Relaxed surfaces of InSnO2 (R-3m)

Miller indices refer to the conventional cell with roughly a = 3.3 Å, c = 20.5 Å. A slab's termination, or an adsorbate's site, needn't be the most stable one. Unless it was free, the lattice is the bulk crystal's, which may come from another functional.

A (01-15) slab with InSn2 beyond the crystal's formula (In6O10Sn7), relaxed in r2SCAN:
23
Lattice="3.2792 0 0 1.6396 8.2699 0 0 0 28.3126" pbc="T T F"
Sn 1.64 0.13 7.347
In 3.279 3.586 8.247
O 1.64 1.882 8.461
Sn 1.64 6.807 9.563
O 3.279 3.198 10.496
In 1.64 1.798 10.637
O 3.279 0.285 10.781
Sn 3.279 5.097 11.773
O 1.64 1.571 12.799
In 3.279 0.145 13.001
O 3.279 6.98 13.135
Sn 1.64 3.465 14.156
O 1.64 8.22 15.177
In 3.279 6.786 15.312
O 1.64 5.36 15.514
Sn 3.279 1.834 16.539
O 3.279 6.645 17.531
In 1.64 5.133 17.675
O 3.279 3.732 17.816
Sn 1.64 0.123 18.749
O 1.64 5.048 19.851
In 3.279 3.345 20.066
Sn 1.64 6.801 20.965

A (01-15) slab with In2Sn4 beyond the crystal's formula (In10O16Sn12), relaxed in r2SCAN:
38
Lattice="3.2792 0 0 0 16.5397 0 0 0 28.3126" pbc="T T F"
Sn 0 8.437 7.314
In 1.64 11.846 8.201
O 0 10.141 8.476
Sn 1.64 6.864 9.576
Sn 0 15.069 9.667
O 1.64 11.504 10.493
In 1.64 1.964 10.575
In 0 10.116 10.645
O 0 0.281 10.797
O 1.64 8.587 10.779
Sn 0 5.15 11.834
Sn 1.64 13.375 11.831
O 1.64 1.605 12.832
O 0 9.81 12.797
In 0 0.196 12.977
In 1.64 8.405 12.985
O 0 6.898 13.064
O 1.64 15.303 13.199
Sn 1.64 3.465 14.156
Sn 0 11.735 14.156
O 1.64 8.167 15.114
O 0 0.033 15.249
In 0 6.735 15.336
In 1.64 15.066 15.327
O 1.64 5.325 15.48
O 0 13.66 15.516
Sn 0 1.78 16.479
Sn 1.64 10.096 16.481
O 0 6.649 17.516
O 1.64 14.883 17.534
In 1.64 4.967 17.738
In 0 13.354 17.668
O 1.64 11.966 17.819
Sn 0 8.401 18.645
Sn 1.64 0.067 18.736
O 0 13.329 19.837
In 1.64 11.625 20.112
Sn 0 15.033 20.999
